Relaxed crystal structures

Sc3InO2 (Pmmn), relaxed in r2SCAN:
{"group": "Pmmn", "origin": 2, "cell": {"a": 3.508, "b": 10.63, "c": 5.785}, "sites": [["Sc", "2a", 0.25, 0.25, 0.1911], ["Sc", "4e", 0.25, 0.0222, 0.7734], ["In", "2b", 0.25, 0.75, 0.3769], ["O", "4e", 0.25, 0.0641, 0.1231]]}

Sc3ReO (Cmcm), relaxed in r2SCAN:
{"group": "Cmcm", "cell": {"a": 3.298, "b": 11.802, "c": 8.321}, "sites": [["Sc", "4c", 0, 0.4528, 0.25], ["Sc", "8f", 0, 0.1375, 0.0473], ["Re", "4c", 0, 0.7691, 0.25], ["O", "4b", 0, 0.5, 0]]}

La2InO2 (I4/mmm), relaxed in r2SCAN:
{"group": "I4/mmm", "cell": {"a": 4.119, "c": 14.016}, "sites": [["La", "4e", 0, 0, 0.3352], ["In", "2a", 0, 0, 0], ["O", "4d", 0, 0.5, 0.25]]}

La2InO2 (Cmcm), no spin, relaxed in r2SCAN:
{"group": "Cmcm", "cell": {"a": 15.003, "b": 5.767, "c": 5.703}, "sites": [["La", "8g", 0.3314, 0.2508, 0.25], ["In", "4c", 0, 0.194, 0.25], ["O", "8e", 0.2507, 0, 0]]}

Cu3InO6 (C2/m), relaxed in r2SCAN:
{"group": "C2/m", "cell": {"a": 5.968, "b": 8.085, "c": 5.777, "beta": 119.22}, "sites": [["Cu", "2a", 0, 0, 0], ["Cu", "4g", 0, 0.3302, 0], ["In", "2d", 0, 0.5, 0.5], ["O", "4i", 0.6642, 0, 0.2306], ["O", "8j", 0.2024, 0.1611, 0.2171]]}

Cu3GaO6 (C2/m), relaxed in r2SCAN:
{"group": "C2/m", "cell": {"a": 5.913, "b": 8.105, "c": 5.428, "beta": 121.65}, "sites": [["Cu", "2a", 0, 0, 0], ["Cu", "4g", 0, 0.3286, 0], ["Ga", "2d", 0, 0.5, 0.5], ["O", "4i", 0.665, 0, 0.254], ["O", "8j", 0.2284, 0.1573, 0.2289]]}

Cu3GaO6 (Cmmm), relaxed in r2SCAN:
{"group": "Cmmm", "cell": {"a": 6.861, "b": 9.487, "c": 3.002}, "sites": [["Cu", "2a", 0, 0, 0], ["Cu", "4f", 0.25, 0.25, 0.5], ["Ga", "2b", 0.5, 0, 0], ["O", "4j", 0, 0.3635, 0.5], ["O", "8p", 0.1931, 0.1272, 0]]}
